Relaxed structures from a DFT study of these cases:
- Os (P63/mmc)
- pseudomorphic Os on Re(0001)

They can include metastable forms and reference structures, such as a clean host or a free molecule. Learned potentials proposed many of the starting structures, and made any amorphous part.

Whole layers (OsRe8), relaxed in r2SCAN+rVV10 with the first 2 atoms held:
9
Lattice="2.7515 0 0 1.3758 2.3829 0 0 0 37.6" pbc="T T F"
Re 0 0 2
Re 2.752 1.589 4.226
Re 1.377 2.382 6.469
Re 2.753 1.588 8.695
Re 1.378 2.382 10.908
Re 2.754 1.587 13.178
Re 1.379 2.381 15.345
Re 2.755 1.587 17.652
Os 1.379 2.381 19.697

Whole layers (OsRe8), relaxed in r2SCAN+rVV10 with the first 2 atoms held:
9
Lattice="2.7515 0 0 1.3758 2.3829 0 0 0 37.6" pbc="T T F"
Re 0 0 2
Re 2.752 1.589 4.226
Re 1.376 2.382 6.468
Re 2.752 1.587 8.697
Re 1.376 2.38 10.905
Re 2.751 1.586 13.183
Re 1.376 2.379 15.339
Re 2.752 1.584 17.69
Os 1.376 0.79 19.747

Whole layers (OsRe8), relaxed in PBEsol with the first 2 atoms held:
9
Lattice="2.7509 0 0 1.3755 2.3824 0 0 0 37.5917" pbc="T T F"
Re 0 0 2
Re 2.751 1.588 4.225
Re 2.749 0.001 6.463
Re 2.748 1.59 8.68
Re 2.746 0.003 10.895
Re 2.745 1.592 13.149
Re 2.745 0.004 15.321
Re 2.744 1.593 17.614
Os 2.744 0.005 19.659

Whole layers (OsRe8), relaxed in rev-vdW-DF2 with the first 2 atoms held:
9
Lattice="2.7676 0 0 1.3838 2.3968 0 0 0 37.82" pbc="T T F"
Re 0 0 2.012
Re 2.768 1.598 4.251
Re 1.385 2.396 6.502
Re 2.77 1.596 8.729
Re 1.387 2.395 10.956
Re 2.772 1.595 13.223
Re 1.388 2.394 15.406
Re 2.772 1.595 17.71
Os 1.388 2.394 19.767

Whole layers (OsRe8), relaxed in RPBE with the first 2 atoms held:
9
Lattice="2.7849 0 0 1.3924 2.4118 0 0 0 38.0565" pbc="T T F"
Re 0 0 2.024
Re 2.785 1.608 4.278
Re 0 0 6.543
Re 2.785 1.608 8.791
Re 1.393 2.411 11.03
Re 2.785 1.607 13.322
Re 1.393 2.411 15.515
Re 2.785 1.607 17.844
Os 1.393 2.412 19.91

Whole layers (Os2Re8), relaxed in r2SCAN+rVV10 with the first 2 atoms held:
10
Lattice="2.7515 0 0 1.3758 2.3829 0 0 0 37.6" pbc="T T F"
Re 0 0 2
Re 2.752 1.589 4.226
Re 1.377 2.382 6.487
Re 2.753 1.588 8.677
Re 1.378 2.381 10.942
Re 2.755 1.587 13.132
Re 1.38 2.38 15.401
Re 2.756 1.586 17.564
Os 1.382 2.38 19.82
Os 1.382 0.791 21.902

Whole layers (Os2Re8), relaxed in r2SCAN+rVV10 with the first 2 atoms held:
10
Lattice="2.7515 0 0 1.3758 2.3829 0 0 0 37.6" pbc="T T F"
Re 0 0 2
Re 2.752 1.589 4.226
Re 0 0 6.478
Re 2.752 1.589 8.686
Re 0 0 10.927
Re 2.752 1.589 13.152
Re 0 0 15.376
Re 2.751 1.589 17.603
Os 2.751 0 19.775
Os 2.751 1.589 21.843

Whole layers (Os2Re8), relaxed in PBEsol with the first 2 atoms held:
10
Lattice="2.7509 0 0 1.3755 2.3824 0 0 0 37.5917" pbc="T T F"
Re 0 0 2
Re 2.751 1.588 4.225
Re 2.749 0.002 6.47
Re 2.747 1.592 8.673
Re 2.746 0.005 10.91
Re 2.745 1.595 13.129
Re 2.744 0.007 15.351
Re 2.743 1.596 17.571
Os 2.743 0.008 19.743
Os 2.743 1.596 21.809

Whole layers (Os2Re8), relaxed in rev-vdW-DF2 with the first 2 atoms held:
10
Lattice="2.7676 0 0 1.3838 2.3968 0 0 0 37.82" pbc="T T F"
Re 0 0 2.012
Re 2.768 1.598 4.251
Re 0 0 6.509
Re 2.768 1.598 8.722
Re 0 0 10.972
Re 2.768 1.598 13.202
Re 0 0 15.436
Re 2.768 1.598 17.668
Os 0 0 19.852
Os 2.768 1.598 21.933

Whole layers (Os2Re8), relaxed in RPBE with the first 2 atoms held:
10
Lattice="2.7849 0 0 1.3924 2.4118 0 0 0 38.0565" pbc="T T F"
Re 0 0 2.024
Re 2.785 1.608 4.278
Re 2.784 0.001 6.553
Re 2.783 1.609 8.783
Re 2.783 0.001 11.05
Re 2.782 1.61 13.297
Re 2.782 0.002 15.547
Re 2.781 1.61 17.797
Os 2.781 0.002 19.996
Os 2.781 1.61 22.086

Whole layers (Os3Re8), relaxed in r2SCAN+rVV10 with the first 2 atoms held:
11
Lattice="2.7515 0 0 1.3758 2.3829 0 0 0 37.6" pbc="T T F"
Re 0 0 2
Re 2.752 1.589 4.226
Re 1.375 2.381 6.483
Re 2.751 1.587 8.681
Re 1.375 2.38 10.936
Re 2.75 1.585 13.143
Re 1.374 2.378 15.392
Re 2.75 1.583 17.596
Os 1.374 2.377 19.785
Os 2.75 1.582 21.939
Os 1.374 2.376 24.002

Whole layers (Os3Re8), relaxed in r2SCAN+rVV10 with the first 2 atoms held:
11
Lattice="2.7515 0 0 1.3758 2.3829 0 0 0 37.6" pbc="T T F"
Re 0 0 2
Re 2.752 1.589 4.226
Re 1.377 2.38 6.475
Re 2.753 1.583 8.69
Re 1.379 2.376 10.92
Re 2.755 1.579 13.163
Re 1.38 2.371 15.364
Re 2.757 1.574 17.624
Os 1.382 2.367 19.754
Os 2.758 1.571 21.979
Os 1.383 0.777 24.07

Whole layers (Os3Re8), relaxed in PBEsol with the first 2 atoms held:
11
Lattice="2.7509 0 0 1.3755 2.3824 0 0 0 37.5917" pbc="T T F"
Re 0 0 2
Re 2.751 1.588 4.225
Re 1.375 2.381 6.474
Re 2.75 1.586 8.67
Re 1.374 2.379 10.915
Re 2.75 1.584 13.121
Re 1.374 2.377 15.362
Re 2.749 1.582 17.566
Os 1.374 2.376 19.751
Os 2.749 1.581 21.904
Os 1.373 2.375 23.965

Whole layers (Os3Re8), relaxed in rev-vdW-DF2 with the first 2 atoms held:
11
Lattice="2.7676 0 0 1.3838 2.3968 0 0 0 37.82" pbc="T T F"
Re 0 0 2.012
Re 2.768 1.598 4.251
Re 0 0 6.513
Re 2.768 1.598 8.717
Re 0 0.001 10.978
Re 2.768 1.599 13.192
Re 0 0.001 15.447
Re 2.768 1.599 17.661
Os 0 0.001 19.86
Os 2.768 1.599 22.026
Os 2.768 0.001 24.101

Whole layers (Os3Re8), relaxed in RPBE with the first 2 atoms held:
11
Lattice="2.7849 0 0 1.3924 2.4118 0 0 0 38.0565" pbc="T T F"
Re 0 0 2.024
Re 2.785 1.608 4.278
Re 1.392 2.41 6.556
Re 2.784 1.605 8.778
Re 1.391 2.408 11.056
Re 2.783 1.603 13.289
Re 1.391 2.406 15.559
Re 2.783 1.601 17.79
Os 1.39 2.404 20.003
Os 2.783 1.6 22.184
Os 1.39 2.404 24.27

Whole layers (OsRe8), relaxed in r2SCAN+rVV10 with the first 2 atoms held:
9
Lattice="2.7515 0 0 1.3758 2.3829 0 0 0 37.6" pbc="T T F"
Re 0 0 2
Re 2.752 1.589 4.226
Re 0 0 6.473
Re 2.752 1.588 8.688
Re 1.377 2.382 10.911
Re 2.753 1.588 13.162
Re 1.378 2.382 15.343
Os 2.755 1.587 17.582
Re 1.379 2.381 19.655

Whole layers (OsRe8), relaxed in r2SCAN+rVV10 with the first 2 atoms held:
9
Lattice="2.7515 0 0 1.3758 2.3829 0 0 0 37.6" pbc="T T F"
Re 0 0 2
Re 2.752 1.589 4.226
Re 0 0 6.47
Re 2.752 1.589 8.696
Re 2.752 0.001 10.909
Re 2.752 1.59 13.179
Re 2.751 0.001 15.337
Os 2.752 1.59 17.628
Re 1.376 0.796 19.715

Whole layers (OsRe8), relaxed in PBEsol with the first 2 atoms held:
9
Lattice="2.7509 0 0 1.3755 2.3824 0 0 0 37.5917" pbc="T T F"
Re 0 0 2
Re 2.751 1.588 4.225
Re 0 0 6.467
Re 2.751 1.588 8.676
Re 2.75 0 10.899
Re 2.75 1.589 13.138
Re 2.75 0.001 15.322
Os 2.75 1.589 17.551
Re 2.75 0.001 19.625

Whole layers (OsRe8), relaxed in rev-vdW-DF2 with the first 2 atoms held:
9
Lattice="2.7676 0 0 1.3838 2.3968 0 0 0 37.82" pbc="T T F"
Re 0 0 2.012
Re 2.768 1.598 4.251
Re 1.385 2.396 6.505
Re 2.77 1.597 8.725
Re 1.387 2.395 10.96
Re 2.771 1.595 13.21
Re 1.388 2.394 15.404
Os 2.773 1.594 17.646
Re 1.389 2.393 19.733

Whole layers (OsRe8), relaxed in RPBE with the first 2 atoms held:
9
Lattice="2.7849 0 0 1.3924 2.4118 0 0 0 38.0565" pbc="T T F"
Re 0 0 2.024
Re 2.785 1.608 4.278
Re 2.784 0 6.548
Re 2.784 1.608 8.787
Re 2.784 0.001 11.037
Re 2.783 1.609 13.31
Re 2.783 0.001 15.516
Os 2.783 1.609 17.781
Re 2.783 0.001 19.876
